Relaxed structures: P-3m1 Ba5Ta4O15(0001) on P-3m1 Ba5Nb4O15(0001)

1 cell of Ba5Ta4O15(0001) on 1 of Ba5Nb4O15(0001), with [1-210] along [11-20]; the film is strained by +0.2% and +0.2% in the plane and +0.1% along its normal. The learned potential PET-MAD placed the film on the substrate, for up to three pairs of terminations. DFT then relaxed up to 6 Å on each side of the interface, with the rest of the substrate held and the rest of the film rigid, and the same atoms of each slab alone.

The interface (20 Ba, 8 Nb, 60 O and 8 Ta atoms), relaxed in r2SCAN+rVV10:
96
Lattice="5.789 0 0 -2.8945 5.0134 0 0 0 60.48" pbc="T T F"
Ba 0.001 3.347 7.685
O 1.411 0.825 7.94
O 4.366 0.81 7.943
O 2.9 3.378 7.945
Nb 0 0.001 8.758
Ba 2.894 1.672 10
O -0.001 1.716 10.253
O -1.408 4.158 10.252
O 1.41 4.155 10.254
Nb 0 3.344 11.298
Ba 0 0 12.53
O 2.894 0 12.53
O -1.447 2.507 12.53
O 1.447 2.507 12.53
Nb 2.894 1.671 13.768
O 1.469 0.848 14.792
O 4.32 0.848 14.792
O 2.894 3.317 14.792
Ba 0 3.342 14.987
Nb 0 0 16.263
O 0 1.647 17.091
O -1.469 4.19 17.091
O 1.468 4.19 17.091
Ba 2.894 1.671 17.569
Ba 0 3.342 19.244
O 1.426 0.823 19.722
O 4.363 0.823 19.722
O 2.894 3.367 19.722
Nb 0 0 20.55
Ba 2.894 1.671 21.826
O 0 1.696 22.021
O -1.426 4.165 22.021
O 1.426 4.165 22.021
Nb 0 3.342 23.045
Ba 0 0 24.283
O 2.894 0 24.283
O -1.447 2.507 24.283
O 1.447 2.507 24.283
Nb 2.896 1.671 25.524
O 1.47 0.846 26.546
O 4.321 0.849 26.548
O 2.895 3.317 26.546
Ba 0.003 3.341 26.74
Nb -2.89 5.011 28.021
O 0.007 1.644 28.847
O -1.466 4.186 28.847
O 1.472 4.191 28.847
Ba 2.901 1.668 29.34
Ba 0.009 3.338 30.991
O 1.434 0.813 31.496
O 4.379 0.818 31.496
O 2.902 3.366 31.496
Ta -2.884 5.008 32.347
Ba 2.906 1.665 33.557
O 0.013 1.685 33.799
O -1.418 4.16 33.799
O 1.441 4.162 33.8
Ta 0.011 3.336 34.828
O -1.435 2.499 36.051
O 1.458 2.499 36.051
Ba -2.883 5.007 36.051
O 0.011 5.007 36.052
Ta 2.906 1.664 37.274
O 1.476 0.846 38.307
O 4.331 0.832 38.303
O 2.913 3.314 38.305
Ba 0.012 3.335 38.557
Ta -2.883 5.006 39.749
O -0.085 1.624 40.616
O 1.541 4.108 40.617
O -1.423 4.272 40.615
Ba 2.906 1.663 41.148
Ba 0.011 3.335 42.753
O 4.342 0.731 43.284
O 1.382 0.885 43.286
O 2.994 3.373 43.286
Ta -2.883 5.006 44.152
Ba 2.906 1.664 45.344
O 0.003 1.687 45.596
O -1.414 4.166 45.596
O 1.445 4.152 45.596
Ta 0.011 3.335 46.627
O -1.435 2.499 47.849
O 1.458 2.499 47.849
Ba -2.883 5.007 47.849
O 0.011 5.007 47.85
Ta 2.905 1.665 49.073
O 4.293 0.786 50.111
O 1.453 0.901 50.113
O 2.973 3.303 50.114
Ba 0.01 3.337 50.416
Ta -2.886 5.008 51.579
O -0.231 1.611 52.425
O 1.623 3.989 52.422
O -1.364 4.405 52.421
Ba 2.904 1.669 52.785

The strained slab of P-3m1 Ba5Ta4O15(0001) alone (10 Ba, 30 O and 8 Ta atoms), relaxed in r2SCAN+rVV10:
48
Lattice="5.789 0 0 -2.8945 5.0134 0 0 0 35.84" pbc="T T F"
Ba 0.018 3.334 7.146
O 1.527 0.608 7.446
O 4.515 0.988 7.446
O 2.691 3.387 7.448
Ta -2.878 5.004 8.3
Ba 2.911 1.661 9.459
O 0.076 1.696 9.757
O -1.43 4.1 9.758
O 1.405 4.202 9.759
Ta 0.017 3.332 10.81
O -1.43 2.495 12.02
O 1.463 2.495 12.02
Ba -2.878 5.003 12.02
O 0.016 5.004 12.021
Ta 2.911 1.661 13.242
O 1.482 0.842 14.275
O 4.336 0.828 14.272
O 2.919 3.31 14.274
Ba 0.017 3.332 14.526
Ta -2.878 5.003 15.718
O -0.08 1.62 16.585
O 1.546 4.104 16.585
O -1.417 4.268 16.584
Ba 2.911 1.66 17.116
Ba 0.016 3.331 18.722
O 4.347 0.728 19.253
O 1.388 0.882 19.255
O 2.999 3.37 19.255
Ta -2.878 5.003 20.12
Ba 2.911 1.661 21.313
O 0.008 1.683 21.564
O 1.45 4.149 21.564
O -1.409 4.163 21.565
Ta 0.016 3.332 22.596
O -1.43 2.495 23.818
O 1.463 2.495 23.818
Ba -2.878 5.003 23.818
O 0.016 5.004 23.818
Ta 2.91 1.661 25.042
O 4.298 0.782 26.08
O 1.458 0.897 26.081
O 2.978 3.299 26.082
Ba 0.015 3.334 26.385
Ta -2.881 5.004 27.547
O -0.226 1.607 28.394
O 1.628 3.985 28.391
O -1.358 4.401 28.39
Ba 2.909 1.666 28.754
